Relaxed crystal structures

Ho2Te5 (Cmcm), relaxed in r2SCAN+rVV10:
{"group": "Cmcm", "cell": {"a": 4.346, "b": 43.198, "c": 4.333}, "sites": [["Ho", "4c", 0, 0.0991, 0.25], ["Ho", "4c", 0, 0.3071, 0.25], ["Te", "4c", 0, 0.1732, 0.25], ["Te", "4c", 0, 0.379, 0.25], ["Te", "4c", 0, 0.5431, 0.25], ["Te", "4c", 0, 0.7502, 0.25], ["Te", "4c", 0, 0.957, 0.25]]}

Nd2Te5 (Cmcm), relaxed in r2SCAN+rVV10:
{"group": "Cmcm", "cell": {"a": 4.436, "b": 44.618, "c": 4.394}, "sites": [["Nd", "4c", 0, 0.0986, 0.25], ["Nd", "4c", 0, 0.307, 0.25], ["Te", "4c", 0, 0.1732, 0.25], ["Te", "4c", 0, 0.3797, 0.25], ["Te", "4c", 0, 0.5421, 0.25], ["Te", "4c", 0, 0.7501, 0.25], ["Te", "4c", 0, 0.9581, 0.25]]}

Al2Te5 (C2/m), relaxed in r2SCAN+rVV10:
{"group": "C2/m", "cell": {"a": 16.076, "b": 4.156, "c": 8.125, "beta": 120.15}, "sites": [["Al", "4i", 0.3411, 0, 0.1467], ["Te", "2a", 0, 0, 0], ["Te", "4i", 0.525, 0, 0.2903], ["Te", "4i", 0.7656, 0, 0.2342]]}

Al2Te5 (C2/c), relaxed in r2SCAN+rVV10:
{"group": "C2/c", "cell": {"a": 32.246, "b": 8.228, "c": 14.893, "beta": 104.59}, "sites": [["Al", "8f", 0.0782, 0.7035, 0.9279], ["Al", "8f", 0.204, 0.8235, 0.9258], ["Al", "8f", 0.3295, 0.9447, 0.9333], ["Al", "8f", 0.4533, 0.0701, 0.931], ["Te", "4a", 0, 0, 0], ["Te", "8f", 0.1246, 0.1272, -0.0071], ["Te", "4c", 0.25, 0.25, 0], ["Te", "8f", 0.05, 0.9779, 0.8545], ["Te", "8f", 0.1782, 0.0993, 0.8515], ["Te", "8f", 0.3036, 0.2223, 0.8611], ["Te", "8f", 0.4246, 0.3467, 0.8618], ["Te", "8f", 0.0228, 0.4554, 0.8847], ["Te", "8f", 0.147, 0.5807, 0.8812], ["Te", "8f", 0.2745, 0.6973, 0.889], ["Te", "8f", 0.3983, 0.8224, 0.8869]]}

Al2Te5 (C2/c), relaxed in r2SCAN+rVV10:
{"group": "C2/c", "cell": {"a": 32.238, "b": 8.231, "c": 18.752, "beta": 129.52}, "sites": [["Al", "8f", 0.06, 0.6973, 0.9293], ["Al", "8f", 0.1857, 0.8275, 0.9284], ["Al", "8f", 0.3118, 0.9428, 0.931], ["Al", "8f", 0.4361, 0.0741, 0.9303], ["Te", "4a", 0, 0, 0], ["Te", "8f", 0.1238, 0.1261, -0.0032], ["Te", "4c", 0.25, 0.25, 0], ["Te", "8f", 0.0141, 0.9724, 0.8575], ["Te", "8f", 0.1402, 0.1036, 0.8554], ["Te", "8f", 0.2676, 0.2206, 0.8603], ["Te", "8f", 0.3905, 0.3495, 0.8578], ["Te", "8f", 0.9937, 0.4497, 0.8854], ["Te", "8f", 0.1186, 0.582, 0.8844], ["Te", "8f", 0.2445, 0.6984, 0.8869], ["Te", "8f", 0.3702, 0.8256, 0.8866]]}

Al2Te5 (C2/c), relaxed in rev-vdW-DF2:
{"group": "C2/c", "cell": {"a": 32.365, "b": 8.163, "c": 18.744, "beta": 130.14}, "sites": [["Al", "8f", 0.0585, 0.7, 0.9264], ["Al", "8f", 0.1849, 0.8306, 0.9265], ["Al", "8f", 0.3114, 0.9432, 0.9301], ["Al", "8f", 0.4354, 0.0763, 0.9292], ["Te", "4a", 0, 0, 0], ["Te", "8f", 0.1228, 0.1265, -0.006], ["Te", "4c", 0.25, 0.25, 0], ["Te", "8f", 0.0101, 0.9776, 0.8514], ["Te", "8f", 0.1378, 0.1099, 0.8496], ["Te", "8f", 0.2665, 0.2261, 0.8579], ["Te", "8f", 0.3878, 0.3554, 0.8549], ["Te", "8f", 0.9924, 0.4468, 0.8833], ["Te", "8f", 0.1173, 0.5808, 0.882], ["Te", "8f", 0.2437, 0.6945, 0.8855], ["Te", "8f", 0.3699, 0.8213, 0.8862]]}

Al2Te5 (C2/c), relaxed in r2SCAN+rVV10:
{"group": "C2/c", "cell": {"a": 32.249, "b": 8.234, "c": 15.05, "beta": 107.18}, "sites": [["Al", "8f", 0.4028, 0.7953, 0.9246], ["Al", "8f", 0.1535, 0.5541, 0.9336], ["Al", "8f", 0.0296, 0.4304, 0.9331], ["Al", "8f", 0.2773, 0.6795, 0.9261], ["Te", "4a", 0, 0, 0], ["Te", "8f", 0.1263, 0.1268, 0.0082], ["Te", "4c", 0.25, 0.25, 0], ["Te", "8f", 0.4127, 0.5207, 0.8516], ["Te", "8f", 0.0407, 0.1541, 0.8636], ["Te", "8f", 0.161, 0.277, 0.8609], ["Te", "8f", 0.2836, 0.403, 0.8522], ["Te", "8f", 0.4268, 0.8208, 0.1104], ["Te", "8f", 0.3031, 0.6987, 0.1119], ["Te", "8f", 0.1772, 0.5777, 0.1189], ["Te", "8f", 0.052, 0.4583, 0.1182]]}
